Relaxed surfaces of InSn2Cl5 (I4/mcm)

Miller indices refer to the conventional cell with roughly a = 8.0 Å, c = 14.0 Å. A slab's termination, or an adsorbate's site, needn't be the most stable one. Unless it was free, the lattice is the bulk crystal's, which may come from another functional.

A (310) slab (50 Cl, 10 In and 20 Sn atoms), relaxed in r2SCAN+rVV10 with the first 32 atoms held:
80
Lattice="13.6861 0 0 -6.843 12.5698 0 0 0 26.9312" pbc="T T F"
Sn 6.843 2.131 12.132
Cl 1.872 2.088 12.219
Cl 11.814 2.088 12.219
Cl -4.971 10.461 12.198
Sn 0 10.548 12.241
Cl 4.971 10.461 12.198
Cl 0 5.028 12.624
In 3.422 5.028 12.624
Cl 6.843 5.028 12.624
In 10.265 5.028 12.624
Cl -1.872 7.968 13.029
Cl 1.872 7.968 13.029
Sn 6.843 12.078 13.007
Sn 6.843 7.924 13.116
Cl -1.872 12.165 13.05
Cl 1.872 12.165 13.05
Sn 0 7.159 14.646
Cl 4.971 2.919 14.712
Cl 8.715 2.919 14.712
Cl 4.971 7.116 14.733
Cl 8.715 7.116 14.733
Sn 0 3.006 14.755
In -3.422 10.056 15.138
Cl 0 10.056 15.138
In 3.422 10.056 15.138
Cl 6.843 10.056 15.138
Cl 1.872 0.426 15.543
Cl 11.814 0.426 15.543
Sn 6.843 4.536 15.521
Sn 6.843 0.383 15.63
Cl -1.872 4.623 15.564
Cl 1.872 4.623 15.564
Cl 5.001 0.25 7.168
Cl 8.685 0.25 7.168
Sn 0 0.552 7.406
Cl 0 7.595 7.606
Cl 6.843 7.37 7.666
Cl -4.955 10.433 7.924
Cl 4.955 10.433 7.924
Sn 6.843 1.711 7.984
In -3.393 7.65 8.01
In 3.393 7.65 8.01
Sn 0 10.225 7.99
Cl 1.825 2.126 8.12
Cl 11.861 2.126 8.12
Sn 6.843 9.584 9.423
Sn 6.843 5.58 9.636
Cl -1.901 5.436 9.704
Cl 1.901 5.436 9.704
Cl -1.889 9.642 9.682
Cl 1.889 9.642 9.682
Cl 6.843 12.524 10.026
Cl 6.843 0.027 10.083
In 3.356 0.12 10.106
In 10.33 0.12 10.106
Sn 0 7.026 10.402
Cl 4.974 2.935 10.496
Cl 8.712 2.935 10.496
Cl 4.946 7.097 10.546
Cl 8.74 7.097 10.546
Sn 0 2.996 10.564
Cl -1.837 8.033 17.15
Cl 1.837 8.033 17.15
Sn 6.843 8.266 17.229
Cl -1.838 12.069 17.187
Cl 1.838 12.069 17.187
Sn 6.843 12.187 17.159
In 3.263 2.801 17.546
In 10.423 2.801 17.546
Cl 0 2.528 17.575
Cl 6.843 2.558 17.743
Sn 0 9.642 17.868
Cl -5.025 9.835 18.034
Cl 5.025 9.835 18.034
Cl 5.036 5.514 18.186
Cl 8.65 5.514 18.186
Sn 0 5.147 18.403
Sn 6.843 4.434 19.503
Cl -1.892 4.39 19.826
Cl 1.892 4.39 19.826
